Relaxed structures from a DFT study of Se on Ge's site in Ge (Fd-3m)

They can include metastable forms and reference structures, such as a clean host or a free molecule. Learned potentials proposed many of the starting structures, and made any amorphous part.

A periodic cell (Ge215Se), relaxed in HSE06:
216
Lattice="-16.9712 0.0001 0 -0.0001 16.9732 0 0 0 -16.9735" pbc="T T T"
Ge -16.261 0.711 -16.263
Ge -10.604 0.71 -16.266
Ge -4.953 0.709 -16.265
Ge -13.432 3.534 -16.265
Ge -7.782 3.533 -16.266
Ge -2.124 3.533 -16.263
Ge -16.265 6.353 -16.267
Ge -10.605 6.362 -16.265
Ge -4.958 6.357 -16.264
Ge -13.423 9.195 -16.267
Ge -7.782 9.191 -16.263
Ge -10.604 12.026 -16.263
Ge -4.962 12.022 -16.267
Ge -13.427 14.86 -16.264
Ge -7.781 14.855 -16.265
Ge -2.121 14.864 -16.267
Ge -2.21 9.105 -16.177
Ge -16.175 12.112 -16.177
Ge -12.02 2.121 -14.851
Ge -6.366 2.123 -14.851
Ge -9.191 4.949 -14.851
Ge -3.536 4.951 -14.851
Ge -6.364 7.779 -14.851
Ge -12.021 13.438 -14.851
Ge -14.849 16.266 -14.851
Ge -9.194 16.268 -14.851
Ge -0.707 2.122 -14.849
Ge -14.846 4.946 -14.848
Ge -12.016 7.776 -14.848
Ge -0.692 7.76 -14.832
Ge -14.83 10.593 -14.832
Ge -9.193 10.608 -14.849
Ge -3.555 10.623 -14.832
Ge -6.369 13.441 -14.848
Ge -0.722 13.457 -14.832
Ge -3.539 16.271 -14.848
Ge -13.434 0.708 -13.436
Ge -7.779 0.708 -13.437
Ge -2.122 0.709 -13.434
Ge -16.263 3.534 -13.434
Ge -10.607 3.536 -13.437
Ge -4.951 3.536 -13.436
Ge -13.434 6.364 -13.436
Ge -7.779 6.364 -13.436
Ge -2.124 6.357 -13.429
Ge -16.265 9.195 -13.425
Ge -10.605 9.193 -13.434
Ge -4.958 9.192 -13.429
Ge -13.427 12.025 -13.429
Ge -7.78 12.024 -13.434
Ge -2.121 12.022 -13.425
Ge -16.262 14.86 -13.429
Ge -10.606 14.853 -13.436
Ge -4.951 14.853 -13.436
Ge -14.849 2.121 -12.021
Ge -9.193 2.122 -12.023
Ge -3.536 2.123 -12.021
Ge -12.02 4.949 -12.021
Ge -0.706 4.944 -12.016
Ge -6.364 4.951 -12.023
Ge -14.846 7.776 -12.018
Ge -9.192 7.779 -12.021
Ge -3.536 7.779 -12.023
Ge -12.015 10.608 -12.016
Ge -6.371 10.609 -12.016
Ge -0.707 10.608 -12.013
Ge -14.849 13.438 -12.023
Ge -9.194 13.438 -12.021
Ge -3.539 13.441 -12.018
Ge -12.022 16.266 -12.023
Ge -6.366 16.268 -12.021
Ge -0.708 16.273 -12.016
Ge -16.264 0.711 -10.605
Ge -10.607 0.707 -10.608
Ge -4.95 0.708 -10.608
Ge -13.435 3.536 -10.608
Ge -7.778 3.536 -10.608
Ge -2.121 3.533 -10.605
Ge -16.263 6.362 -10.606
Ge -10.607 6.365 -10.608
Ge -4.951 6.364 -10.608
Ge -13.432 9.193 -10.606
Ge -7.782 9.194 -10.605
Ge -2.124 9.191 -10.605
Ge -16.261 12.026 -10.605
Ge -10.604 12.023 -10.605
Ge -4.953 12.024 -10.606
Ge -13.435 14.853 -10.608
Ge -7.779 14.852 -10.608
Ge -2.122 14.855 -10.606
Ge -12.021 2.122 -9.194
Ge -6.364 2.122 -9.194
Ge -0.707 2.122 -9.194
Ge -14.849 4.949 -9.193
Ge -3.536 4.949 -9.195
Ge -9.193 4.951 -9.194
Ge -12.02 7.779 -9.193
Ge -6.366 7.779 -9.195
Ge -0.707 7.777 -9.194
Ge -14.847 10.609 -9.194
Ge -9.193 10.608 -9.194
Ge -3.539 10.608 -9.194
Ge -12.02 13.438 -9.195
Ge -6.366 13.438 -9.193
Ge -0.707 13.44 -9.194
Ge -14.849 16.268 -9.195
Ge -9.193 16.266 -9.194
Ge -3.536 16.268 -9.193
Ge -13.435 0.708 -7.78
Ge -7.778 0.707 -7.779
Ge -2.121 0.711 -7.783
Ge -16.264 3.533 -7.783
Ge -10.607 3.536 -7.779
Ge -4.95 3.536 -7.78
Ge -13.434 6.364 -7.78
Ge -7.779 6.365 -7.78
Ge -2.122 6.362 -7.781
Ge -16.261 9.191 -7.783
Ge -10.604 9.194 -7.782
Ge -4.953 9.193 -7.781
Ge -13.432 12.024 -7.781
Ge -7.782 12.023 -7.783
Ge -2.124 12.026 -7.783
Ge -16.263 14.855 -7.781
Ge -10.607 14.852 -7.78
Ge -4.951 14.853 -7.78
Ge -14.849 2.123 -6.367
Ge -9.193 2.122 -6.365
Ge -3.536 2.121 -6.367
Ge -6.366 4.949 -6.366
Ge -0.708 4.944 -6.372
Ge -12.022 4.951 -6.365
Ge -14.849 7.779 -6.365
Ge -9.194 7.779 -6.367
Ge -3.539 7.776 -6.37
Ge -12.015 10.609 -6.372
Ge -6.371 10.608 -6.372
Ge -0.707 10.608 -6.375
Ge -14.846 13.441 -6.37
Ge -9.192 13.438 -6.367
Ge -3.536 13.438 -6.365
Ge -12.02 16.268 -6.366
Ge -6.364 16.266 -6.365
Ge -0.707 16.273 -6.372
Ge -16.263 0.709 -4.954
Ge -10.607 0.708 -4.951
Ge -4.951 0.708 -4.951
Ge -13.434 3.536 -4.952
Ge -7.779 3.536 -4.951
Ge -2.122 3.534 -4.954
Ge -16.262 6.357 -4.959
Ge -10.606 6.364 -4.951
Ge -4.951 6.364 -4.952
Ge -13.427 9.192 -4.959
Ge -7.781 9.193 -4.954
Ge -2.121 9.195 -4.963
Ge -16.265 12.022 -4.963
Ge -10.605 12.024 -4.954
Ge -4.958 12.025 -4.959
Ge -13.434 14.853 -4.952
Ge -7.779 14.853 -4.952
Ge -2.124 14.86 -4.959
Ge -0.722 7.76 -3.555
Ge -14.83 10.624 -3.555
Ge -3.555 10.594 -3.555
Ge -0.692 13.457 -3.556
Ge -12.02 2.123 -3.537
Ge -6.366 2.121 -3.537
Ge -0.707 2.122 -3.539
Ge -9.194 4.949 -3.537
Ge -3.539 4.946 -3.54
Ge -14.849 4.951 -3.537
Ge -12.021 7.779 -3.536
Ge -6.369 7.776 -3.54
Ge -9.193 10.608 -3.539
Ge -12.016 13.441 -3.54
Ge -6.364 13.438 -3.536
Ge -14.846 16.271 -3.54
Ge -9.192 16.268 -3.537
Ge -3.536 16.266 -3.536
Ge -16.174 9.105 -2.211
Ge -2.211 12.113 -2.212
Ge -13.432 0.71 -2.122
Ge -7.782 0.711 -2.121
Ge -2.124 0.711 -2.124
Ge -16.261 3.533 -2.124
Ge -10.604 3.533 -2.121
Ge -4.953 3.534 -2.122
Ge -13.427 6.357 -2.124
Ge -7.78 6.362 -2.122
Ge -2.121 6.353 -2.121
Ge -10.603 9.191 -2.124
Ge -4.962 9.195 -2.121
Ge -13.423 12.022 -2.121
Ge -7.782 12.026 -2.124
Ge -16.265 14.864 -2.121
Ge -10.605 14.855 -2.122
Ge -4.959 14.86 -2.124
Ge -14.847 2.122 -0.707
Ge -9.193 2.122 -0.707
Ge -3.539 2.122 -0.707
Ge -12.015 4.944 -0.706
Ge -6.371 4.944 -0.708
Ge -0.707 4.94 -0.707
Ge -14.83 7.76 -0.692
Ge -9.193 7.777 -0.707
Ge -3.555 7.76 -0.722
Ge -12.011 10.608 -0.707
Ge -6.374 10.609 -0.707
Se -0.707 10.609 -0.707
Ge -9.193 13.44 -0.707
Ge -14.831 13.457 -0.722
Ge -3.555 13.457 -0.692
Ge -12.015 16.273 -0.708
Ge -6.371 16.273 -0.706
Ge -0.707 16.276 -0.707
